Relaxed point defects in Sr2FeTiO6 (P4/mmm)

Each is one defect in a periodic cell, named by the atoms that it adds and removes. Nearby atoms may have rearranged, and its site needn't be the most stable one. Unless it was free, the lattice is the bulk crystal's, which may come from another functional.

One O vacancy (Fe10O59Sr20Ti10, net moment 42 μB), relaxed in r2SCAN+U:
99
Lattice="-3.8846 -7.7692 0 -7.7692 3.8846 0 3.8846 0 -15.5027" pbc="T T T"
Sr -5.754 -1.89 -15.5
O 2.027 0.012 -13.754
O -3.895 2.027 -13.763
O 0.012 -5.911 -13.739
O -5.908 -3.895 -13.738
O -3.884 -5.828 -13.616
Fe -3.893 -3.883 -13.589
O -1.922 -3.891 -13.553
Fe -0.001 -3.893 -13.59
O -5.829 0.002 -13.607
Fe -3.883 0.013 -13.589
Fe 0.011 0 -13.592
Fe -7.769 -3.887 -13.503
O -3.893 -1.956 -13.538
O 0.009 -1.921 -13.545
O -1.959 0.009 -13.546
Sr -1.952 -5.813 -11.691
O 0.024 -3.972 -11.679
O -3.96 -3.926 -11.679
Sr 1.928 -1.951 -11.691
Sr -5.817 -1.933 -11.69
Sr -1.941 -1.943 -11.699
O 0.097 0.039 -11.682
O -3.919 0.114 -11.678
Sr -1.929 1.932 -11.691
O -7.778 -3.908 -11.61
O -0.001 -1.954 -9.763
O -3.883 -1.933 -9.782
O -1.938 0.003 -9.765
O -3.881 -5.823 -9.682
Ti -7.768 -3.883 -9.676
O -5.827 -3.879 -9.682
Ti -3.895 -3.88 -9.714
O -1.95 -3.883 -9.732
Ti 0.002 -3.894 -9.717
O -7.775 -1.945 -9.682
O -5.827 -0.001 -9.701
Ti -3.882 0.007 -9.718
Ti 0.009 -0.001 -9.716
O 1.947 -0.008 -9.653
O -3.879 1.942 -9.625
Sr -1.943 -5.82 -7.753
O 0 -3.885 -7.751
O -3.893 -3.822 -7.752
Sr -1.942 -1.947 -7.759
O -3.876 -0.063 -7.751
O -0.033 -0.037 -7.785
Sr -1.942 1.942 -7.751
O -7.736 -3.847 -7.718
Sr -5.827 -1.937 -7.743
Sr -5.826 1.935 -7.75
O -3.89 -5.827 -5.877
O -9.716 -3.877 -5.849
Ti -7.778 -3.883 -5.786
Ti -3.887 -3.891 -5.785
O -1.942 -3.884 -5.802
O 0.006 -1.94 -5.821
Ti -7.771 0.009 -5.786
O -5.82 -0.001 -5.77
Ti -3.874 -0.005 -5.789
O -1.942 -0.005 -5.821
Ti -0.001 -0.001 -5.826
O -3.888 1.938 -5.821
O -5.831 -3.887 -5.738
O -3.886 -1.952 -5.721
O -7.768 -1.931 -5.739
O 0.008 0.023 -3.893
Sr -5.84 -5.817 -3.812
O -3.85 -3.998 -3.825
O -7.867 -3.924 -3.821
Sr -1.952 -1.952 -3.812
Sr -9.697 -1.933 -3.812
Sr -5.828 -1.942 -3.804
O -3.81 0.042 -3.824
O -7.793 0.088 -3.823
Sr -5.817 1.929 -3.812
O -5.81 -3.893 -1.957
O -7.778 -1.964 -1.958
O -3.876 -1.929 -1.964
O -5.847 0.007 -1.95
Fe 0 0.002 -1.999
Fe -7.781 -3.884 -1.911
Fe -3.886 -3.898 -1.913
O -1.94 -3.886 -1.896
Fe -7.768 0.009 -1.912
Fe -3.876 -0.002 -1.914
O -3.886 1.944 -1.886
O -1.861 0.011 -1.764
O -7.782 2.027 -1.764
O -3.874 -5.911 -1.74
O -9.796 -3.896 -1.749
Sr -5.879 -5.754 0
O -7.708 -3.847 0.001
O -3.914 -3.82 0.002
Sr -2.015 -1.995 -0.003
Sr -5.827 -1.942 0
O -7.739 -0.065 -0.002
O -3.946 -0.038 -0.001
Sr -5.774 1.869 0
